Relaxed structures from a DFT study of a Si dangling bond (backed by three N) near the interface of Si3N4 on the polar faces of GaN

They can include metastable forms and reference structures, such as a clean host or a free molecule. Learned potentials proposed many of the starting structures, and made any amorphous part.

A reaction's end (FGa75H21N146Si50, net moment 1 μB), relaxed in HSE06:
293
Lattice="11.4786 0 0 -0.4415 11.4701 0 -0.2932 -0.2245 23.9293" pbc="T T T"
H 7.246 10.307 0.023
N 10.164 1.239 0.446
N 0.032 6.637 0.538
N 9.187 4.413 0.686
N 6.997 1.972 0.816
N 3.842 2.72 0.84
N 0.765 3.573 0.836
N 6.133 4.988 0.765
N 2.168 8.865 0.838
N 10.54 9.643 0.791
N 4.307 11.094 0.777
N 1.688 0.439 0.86
N 3.058 5.784 0.885
N 8.307 7.365 0.929
N 5.267 8.085 0.901
N 7.42 10.409 1.011
Ga 8.742 2.507 1.255
Ga 9.233 10.979 1.321
Ga 0.406 1.688 1.363
Ga 5.694 3.18 1.411
Ga 10.955 4.883 1.416
Ga 4.755 6.268 1.419
Ga 1.783 7.037 1.368
Ga 10.136 7.848 1.352
Ga 0.842 10.19 1.396
Ga 6.532 0.277 1.451
Ga 3.378 0.907 1.455
Ga 2.585 4.09 1.468
Ga 7.847 5.569 1.458
Ga 3.919 9.345 1.495
Ga 7.001 8.622 1.564
N 0.356 1.75 3.339
N 8.799 2.513 3.272
N 10.969 4.84 3.337
N 10.107 7.853 3.314
N 9.221 10.946 3.3
N 6.535 0.202 3.403
N 3.477 0.954 3.406
N 5.655 3.268 3.371
N 2.571 4.007 3.409
N 7.877 5.557 3.379
N 4.818 6.324 3.389
N 1.692 7.097 3.353
N 3.911 9.371 3.414
N 0.815 10.13 3.367
N 7.005 8.62 3.467
Ga 1.684 0.459 3.986
Ga 10.093 1.244 3.994
Ga 7.014 2.003 3.958
Ga 3.903 2.741 4.029
Ga 0.803 3.517 3.999
Ga 9.213 4.276 3.982
Ga 6.104 5.037 4.022
Ga 3.025 5.813 3.981
Ga -0.051 6.608 4.018
Ga 8.353 7.341 4.019
Ga 2.123 8.868 4.023
Ga 10.531 9.654 3.978
Ga 7.457 10.434 4.01
Ga 5.231 8.09 4.06
Ga 4.346 11.164 4.058
N 7.008 1.994 5.93
N 9.216 4.282 5.933
N 3.022 5.812 5.946
N 10.528 9.654 5.937
N 1.688 0.464 5.96
N 10.093 1.23 5.957
N 3.903 2.749 5.978
N 0.809 3.518 5.954
N 6.116 5.039 5.963
N -0.066 6.589 5.963
N 8.344 7.35 5.959
N 5.228 8.102 5.993
N 2.131 8.882 5.971
N 7.455 10.421 5.961
N 4.344 11.166 6
Ga 6.561 0.216 6.6
Ga 3.447 0.971 6.621
Ga 0.38 1.738 6.622
Ga 8.763 2.5 6.586
Ga 5.675 3.25 6.592
Ga 2.578 4.03 6.598
Ga 10.98 4.795 6.591
Ga 7.885 5.559 6.565
Ga 4.784 6.306 6.599
Ga 1.713 7.091 6.593
Ga 10.103 7.884 6.602
Ga 7.005 8.631 6.578
Ga 3.895 9.377 6.613
Ga 0.809 10.158 6.619
Ga 9.216 10.918 6.612
N 8.759 2.504 8.538
N 5.668 3.243 8.543
N 10.992 4.798 8.543
N 7.881 5.571 8.502
N 4.789 6.295 8.546
N 1.717 7.094 8.534
N 6.997 8.634 8.522
N 6.549 0.202 8.561
N 3.446 0.972 8.575
N 0.388 1.734 8.594
N 2.578 4.025 8.556
N 10.109 7.91 8.551
N 3.893 9.363 8.552
N 0.816 10.154 8.589
N 9.214 10.916 8.572
Ga 9.205 4.307 9.13
Ga -0.054 6.608 9.138
Ga 8.334 7.36 9.122
Ga 5.235 8.088 9.14
Ga 10.086 1.235 9.194
Ga 6.993 1.986 9.189
Ga 3.898 2.756 9.213
Ga 0.834 3.521 9.237
Ga 6.128 5.023 9.157
Ga 3.014 5.806 9.197
Ga 2.133 8.866 9.22
Ga 7.443 10.404 9.19
Ga 4.32 11.148 9.176
Ga 1.706 0.448 9.278
Ga 10.546 9.685 9.284
N 8.344 7.382 11.036
N 10.062 1.25 11.134
N 9.2 4.345 11.055
N 6.143 4.988 11.107
N 3.005 5.809 11.143
N -0.059 6.641 11.057
N 5.247 8.052 11.076
N 4.28 11.097 11.112
N 6.994 1.968 11.157
N 3.896 2.762 11.168
N 0.829 3.534 11.232
N 2.144 8.839 11.177
N 7.429 10.4 11.16
N 1.716 0.431 11.256
N 10.553 9.747 11.317
Ga 10.964 4.873 11.649
Ga 6.476 0.164 11.717
Ga 8.774 2.571 11.701
Ga 7.872 5.628 11.716
Ga 4.798 6.255 11.702
Ga 10.091 7.901 11.733
Ga 6.999 8.591 11.704
Ga 3.931 9.286 11.745
Ga 0.354 1.718 11.842
Ga 5.665 3.222 11.775
Ga 1.675 7.058 11.815
Ga 3.488 0.967 11.858
Ga 2.604 4.057 11.917
Ga 9.128 11.007 11.862
Ga 0.928 10.111 12.005
H 3.731 1.113 13.44
H 0.214 1.524 13.386
N 6.108 0.017 13.552
N 8.954 2.956 13.555
N 10.808 5.203 13.582
N 8.092 5.775 13.631
N 5.016 6.1 13.597
N 9.994 7.818 13.63
N 6.983 8.277 13.593
N 1.398 7.138 13.738
N 4.054 8.682 13.734
N 2.945 4.281 13.793
N 9.03 0.002 13.938
N 5.569 3.132 13.867
H -0.006 4.539 14.006
N 1.563 9.82 13.959
H 6.535 3.393 14.1
Si 9.169 4.578 14.073
H 4.263 9.614 14.121
Si 8.4 7.416 14.152
Si 5.491 7.611 14.188
Si -0.219 6.84 14.264
Si 4.544 4.652 14.353
H 0.464 2.651 14.463
Si 2.381 8.345 14.478
H 9.325 10.976 14.486
Si 5.613 1.343 14.586
Si 6.963 11.183 14.621
Si 8.847 1.718 14.714
N 0.566 3.395 15.154
N 7.267 1.375 15.284
Si 2.184 3.914 15.269
Si 0.9 10.6 15.258
N 1.528 0.806 15.515
N 9.25 4.35 15.739
N 10.677 10.651 15.682
N 3.372 2.745 15.847
N 4.663 0.47 15.902
N 10.108 1.842 15.913
N 5.683 7.667 15.893
N 8.468 7.859 15.859
N 6.595 10.18 15.928
N -0.393 6.792 16.015
H 7.036 3.961 16.123
N 4.663 4.848 16.08
Si 10.636 3.461 16.173
N 2.802 8.048 16.166
Si -0.093 0.807 16.286
Si 3.029 1.184 16.282
H 9.087 5.134 16.352
N 1.937 5.258 16.397
Si 7.034 8.589 16.436
Si 9.806 7.589 16.898
Si 4.373 7.93 16.895
N 1.29 10.028 16.897
Si 5.275 10.869 16.916
Si 4.533 3.356 16.981
H 6.394 2.048 17.076
Si 3.425 5.405 17.205
Si 0.491 5.757 17.153
Si -0.359 10.2 17.301
N 4.247 9.581 17.521
N 11.08 4.213 17.619
Si 2.515 9.166 17.598
N 5.666 2.348 17.727
F 6.813 5.998 17.807
N 2.592 1.361 17.927
N 10.305 8.916 17.94
N -0.137 0.315 18.007
N 9.421 6.434 18.1
N 4.03 6.713 18.104
N 6.843 0.126 18.176
N 3.495 4.013 18.205
N 7.088 8.778 18.15
H 2.039 0.623 18.334
N 0.62 6.757 18.583
H 8.753 2.153 18.693
Si 2.681 2.733 18.94
Si 7.998 5.981 18.851
Si 7.37 10.369 18.875
N 9.669 2.21 19.126
Si 10.095 3.886 19.063
Si 5.895 1.278 19.155
N 2.117 8.853 19.335
Si 10.375 0.684 19.424
N 8.386 4.425 19.377
Si 10.597 6.524 19.385
N 8.981 10.677 19.5
Si 10.112 9.303 19.639
Si 6.507 8.134 19.708
Si 4.283 6.277 19.818
Si 1.62 7.27 19.935
N 4.981 -0.07 19.957
N 1.313 3.034 19.975
N 3.829 2.291 20.116
N 10.956 4.987 20.08
N 5.433 4.904 20.188
N 7.505 6.867 20.242
N 2.574 5.863 20.28
N 9.904 7.779 20.322
N 4.905 7.925 20.266
N 6.645 9.758 20.315
N 6.404 2.479 20.367
N 2.144 0.323 20.507
Si 7.115 4.041 20.451
Si 1.147 4.663 20.622
N -0.021 9.894 20.587
Si 1.724 10.067 20.576
Si 3.778 0.732 20.802
Si 4.901 3.365 20.761
Si 4.787 9.741 20.8
N 10.998 0.937 21.143
Si 1.138 1.604 21.057
H -0.378 10.705 21.106
N 0.702 7.363 21.544
Si 8.7 7.378 21.473
H 0.159 8.224 21.496
N 3.145 9.888 21.67
Si 7.266 10.095 21.913
N 8.376 0.28 22.154
N 7.366 4.304 22.183
N 0.782 4.833 22.328
N 8.201 8.744 22.321
N 4.52 3.632 22.418
N 9.549 6.028 22.358
N 5.536 10.149 22.4
H 7.574 0.823 22.491
N 4.077 0.939 22.476
Si 9.813 1.26 22.508
N 1.68 2.304 22.542
N 10.126 3.036 22.526
H 5.49 6.12 22.566
Si -0.162 6.237 22.643
Si 8.973 4.398 22.842
Si 5.786 4.723 22.943
Si 3.43 2.405 23.049
Si 0.384 3.355 23.045
Si 4.058 10.829 22.956
H 1.931 8.643 23.747
H 10.179 9.404 23.702
H 7.962 7.299 23.85
H 5.014 7.914 23.813
